Relaxed structures: Fd-3m Si(110) on Pnnm RuSb2(110)

4 cells of Si(110) on 3 of RuSb2(110), with [1-11] along [1-11]; the film is strained by +2.1% and +1.1% in the plane and −0.7% along its normal. The learned potential PET-MAD placed the film on the substrate, for up to three pairs of terminations. DFT then relaxed up to 6 Å on each side of the interface, with the rest of the substrate held and the rest of the film rigid, and the same atoms of each slab alone.

The interface (H8Ru30Sb60Si96), relaxed in r2SCAN+rVV10:
194
Lattice="3.2012 8.9645 0 -9.6037 0 0 0 0 60.48" pbc="T T F"
Sb -6.402 3.891 7.759
Sb -3.2 3.891 7.759
Sb 0.001 3.891 7.759
Sb -4.799 8.887 8.703
Sb -1.598 8.887 8.703
Sb 1.603 8.887 8.703
Ru -8.003 2.451 9.388
Ru -4.802 2.451 9.388
Ru -1.601 2.451 9.388
Ru -6.402 6.933 9.475
Ru -3.201 6.933 9.475
Ru 0 6.933 9.475
Sb -4.798 4.994 10.285
Sb -1.597 4.994 10.285
Sb 1.604 4.994 10.285
Sb -6.401 1.89 11.45
Sb -3.199 1.89 11.45
Sb 0.002 1.89 11.45
Sb -6.402 8.002 11.847
Sb -3.201 8.002 11.847
Sb 0 8.002 11.847
Sb -4.802 4.89 13.116
Sb -1.601 4.89 13.116
Sb 1.601 4.89 13.116
Ru -6.403 2.922 13.901
Ru -3.201 2.922 13.901
Ru 0 2.922 13.901
Ru -4.802 7.405 13.901
Ru -1.601 7.405 13.901
Ru 1.601 7.405 13.901
Sb -8.003 0.955 14.686
Sb -4.802 0.955 14.686
Sb -1.601 0.955 14.686
Sb -6.402 6.853 15.947
Sb -3.201 6.853 15.947
Sb 0 6.853 15.947
Sb -6.403 3.994 16.307
Sb -3.201 3.994 16.307
Sb 0 3.994 16.307
Sb -8.003 0.928 17.568
Sb -4.802 0.928 17.568
Sb -1.601 0.928 17.568
Ru -8.003 3.442 18.353
Ru -4.802 3.442 18.353
Ru -1.601 3.442 18.353
Ru -6.403 7.925 18.353
Ru -3.201 7.925 18.353
Ru 0 7.925 18.353
Sb -4.802 5.957 19.138
Sb -1.601 5.957 19.138
Sb 1.601 5.957 19.138
Sb -6.403 2.891 20.399
Sb -3.201 2.891 20.399
Sb 0 2.891 20.399
Sb -6.403 0.032 20.759
Sb -3.201 0.032 20.759
Sb 0 0.032 20.759
Sb -4.802 5.93 22.02
Sb -1.601 5.93 22.02
Sb 1.601 5.93 22.02
Ru -6.403 3.962 22.805
Ru -3.201 3.962 22.805
Ru 0 3.962 22.805
Ru -4.802 8.445 22.805
Ru -1.601 8.445 22.805
Ru 1.601 8.445 22.805
Sb -8.003 1.994 23.59
Sb -4.802 1.994 23.59
Sb -1.601 1.994 23.59
Sb -6.397 7.909 24.89
Sb -3.201 7.889 24.917
Sb -0.025 7.94 24.888
Sb -6.373 5.044 25.209
Sb -3.167 5.03 25.215
Sb 0.004 5.05 25.2
Sb -1.473 1.875 26.321
Sb -4.993 1.912 26.398
Sb -7.96 1.937 26.555
Ru -3.216 0.212 27.229
Ru -1.545 4.341 27.205
Ru -4.78 4.452 27.217
Ru 1.607 4.52 27.222
Ru -9.597 0.006 27.365
Ru -3.193 8.882 27.554
Sb 1.368 7.098 27.985
Sb -4.898 6.982 28.121
Sb -1.824 6.754 28.295
Sb -3.19 2.714 28.541
Sb 0.126 3.486 29.1
Sb -6.353 4.458 29.272
Si -9.043 0.938 29.916
Si -6.593 0.628 29.983
Si -6.2 6.807 30.548
Si 1.048 7.162 30.6
Si -2.388 5.41 30.735
Si -5.711 2.66 30.925
Si -3.39 3.222 31.001
Si -0.069 5.14 31.019
Si -2.543 8.569 32.192
Si -0.044 1.611 32.285
Si -0.086 8.483 32.292
Si -2.398 1.721 32.495
Si -5.576 6.067 32.645
Si -3.251 6.35 32.642
Si 0.746 3.818 32.706
Si -6.502 3.88 32.731
Si -8.848 0.573 34.307
Si -6.438 0.562 34.313
Si 0.709 7.349 34.312
Si -3.231 2.832 34.414
Si -2.422 5.075 34.432
Si -6.496 7.324 34.398
Si -5.603 2.748 34.516
Si -0.071 5.096 34.473
Si -2.443 1.699 36.307
Si -0.056 1.709 36.306
Si -6.459 3.95 36.306
Si 0.758 3.941 36.307
Si -5.644 6.182 36.307
Si -3.257 6.191 36.306
Si -2.443 8.423 36.307
Si -0.056 8.432 36.306
Si -8.846 0.579 38.214
Si -6.458 0.588 38.213
Si -5.644 2.82 38.214
Si -3.257 2.829 38.213
Si -2.443 5.061 38.214
Si -0.056 5.071 38.213
Si -6.459 7.312 38.213
Si 0.758 7.302 38.214
Si -2.443 1.699 40.121
Si -0.056 1.709 40.12
Si -6.459 3.95 40.12
Si 0.758 3.941 40.121
Si -5.644 6.182 40.121
Si -3.257 6.191 40.12
Si -2.443 8.423 40.121
Si -0.056 8.432 40.12
Si -8.846 0.579 42.027
Si -6.458 0.588 42.027
Si -5.644 2.82 42.027
Si -3.257 2.829 42.027
Si -2.443 5.061 42.027
Si -0.056 5.071 42.027
Si -6.459 7.312 42.027
Si 0.758 7.302 42.027
Si -2.443 1.699 43.934
Si -0.056 1.709 43.934
Si -6.459 3.95 43.934
Si 0.758 3.941 43.934
Si -5.644 6.182 43.934
Si -3.257 6.191 43.934
Si -2.443 8.423 43.934
Si -0.056 8.432 43.934
Si -8.846 0.579 45.841
Si -6.458 0.588 45.84
Si -5.644 2.82 45.841
Si -3.257 2.829 45.84
Si -2.443 5.061 45.841
Si -0.056 5.071 45.84
Si -6.459 7.312 45.84
Si 0.758 7.302 45.841
Si -2.44 1.702 47.74
Si -0.057 1.713 47.74
Si 0.761 3.943 47.74
Si -6.459 3.954 47.74
Si -5.641 6.184 47.74
Si -3.258 6.195 47.74
Si -2.44 8.425 47.74
Si -0.057 8.436 47.74
Si -8.839 0.582 49.639
Si -6.459 0.602 49.635
Si -5.638 2.823 49.639
Si -3.258 2.843 49.635
Si -2.437 5.064 49.639
Si -0.057 5.084 49.635
Si -6.459 7.325 49.635
Si 0.765 7.305 49.639
Si -2.428 1.697 51.506
Si -0.069 1.735 51.509
Si 0.773 3.938 51.506
Si -6.471 3.977 51.509
Si -5.629 6.179 51.506
Si -3.27 6.218 51.509
Si -2.428 8.42 51.506
Si -0.069 8.459 51.509
H -6.104 0.145 52.745
H -9.197 1.047 52.748
H -2.902 2.386 52.745
H -5.996 3.288 52.748
H 0.299 4.627 52.745
H -2.795 5.529 52.748
H -6.104 6.868 52.745
H 0.407 7.77 52.748

The strained slab of Fd-3m Si(110) alone (H8Si96), relaxed in r2SCAN+rVV10:
104
Lattice="3.2012 8.9645 0 -9.6037 0 0 0 0 35.84" pbc="T T F"
Si -5.692 2.957 6.82
Si 0.711 7.439 6.82
Si -8.858 0.667 6.879
Si -2.456 5.149 6.879
Si -6.619 0.928 7.524
Si -3.459 3.142 7.525
Si -0.217 5.41 7.524
Si -6.66 7.625 7.526
Si -2.379 1.657 8.9
Si -0.022 1.702 8.854
Si -6.422 3.941 8.852
Si 0.822 3.895 8.899
Si -5.58 6.139 8.9
Si -3.223 6.184 8.854
Si -2.38 8.378 8.899
Si -0.02 8.423 8.852
Si -8.835 0.607 10.781
Si -6.451 0.617 10.781
Si -5.631 2.844 10.779
Si -3.248 2.861 10.782
Si -2.433 5.089 10.781
Si -0.049 5.099 10.781
Si -6.449 7.344 10.782
Si 0.771 7.326 10.779
Si -2.428 1.721 12.692
Si -0.041 1.73 12.691
Si -6.443 3.971 12.691
Si 0.774 3.962 12.692
Si -5.629 6.203 12.692
Si -3.242 6.212 12.691
Si -2.428 8.444 12.692
Si -0.041 8.454 12.691
Si -8.83 0.6 14.598
Si -6.443 0.61 14.598
Si -5.629 2.841 14.598
Si -3.242 2.851 14.598
Si -2.428 5.082 14.598
Si -0.041 5.092 14.598
Si -6.443 7.333 14.598
Si 0.774 7.324 14.598
Si -2.428 1.721 16.505
Si -0.041 1.73 16.505
Si -6.443 3.971 16.505
Si 0.774 3.962 16.505
Si -5.629 6.203 16.505
Si -3.242 6.212 16.505
Si -2.428 8.444 16.505
Si -0.041 8.454 16.505
Si -8.83 0.6 18.412
Si -6.443 0.61 18.412
Si -5.629 2.841 18.412
Si -3.242 2.851 18.412
Si -2.428 5.082 18.412
Si -0.041 5.092 18.412
Si -6.443 7.333 18.412
Si 0.774 7.324 18.412
Si -2.428 1.721 20.319
Si -0.041 1.73 20.318
Si -6.443 3.971 20.318
Si 0.774 3.962 20.319
Si -5.629 6.203 20.319
Si -3.242 6.212 20.318
Si -2.428 8.444 20.319
Si -0.041 8.454 20.318
Si -8.83 0.6 22.226
Si -6.443 0.61 22.225
Si -5.629 2.841 22.226
Si -3.242 2.851 22.225
Si -2.428 5.082 22.226
Si -0.041 5.092 22.225
Si -6.443 7.333 22.225
Si 0.774 7.324 22.226
Si -2.425 1.723 24.125
Si -0.041 1.734 24.125
Si -6.443 3.975 24.125
Si 0.777 3.964 24.125
Si -5.626 6.205 24.125
Si -3.242 6.216 24.125
Si -2.425 8.446 24.125
Si -0.041 8.457 24.125
Si -8.824 0.603 26.024
Si -6.444 0.623 26.02
Si -5.622 2.844 26.024
Si -3.243 2.864 26.02
Si -2.421 5.085 26.024
Si -0.041 5.105 26.02
Si -6.444 7.347 26.02
Si 0.78 7.326 26.024
Si -2.413 1.718 27.891
Si -0.053 1.757 27.894
Si -6.455 3.998 27.894
Si 0.789 3.959 27.891
Si -5.614 6.201 27.891
Si -3.254 6.239 27.894
Si -2.413 8.442 27.891
Si -0.053 8.48 27.894
H -6.088 0.166 29.13
H -9.182 1.068 29.132
H -2.887 2.407 29.13
H -5.98 3.309 29.132
H 0.314 4.648 29.13
H -2.779 5.55 29.132
H -6.088 6.889 29.13
H 0.422 7.791 29.132
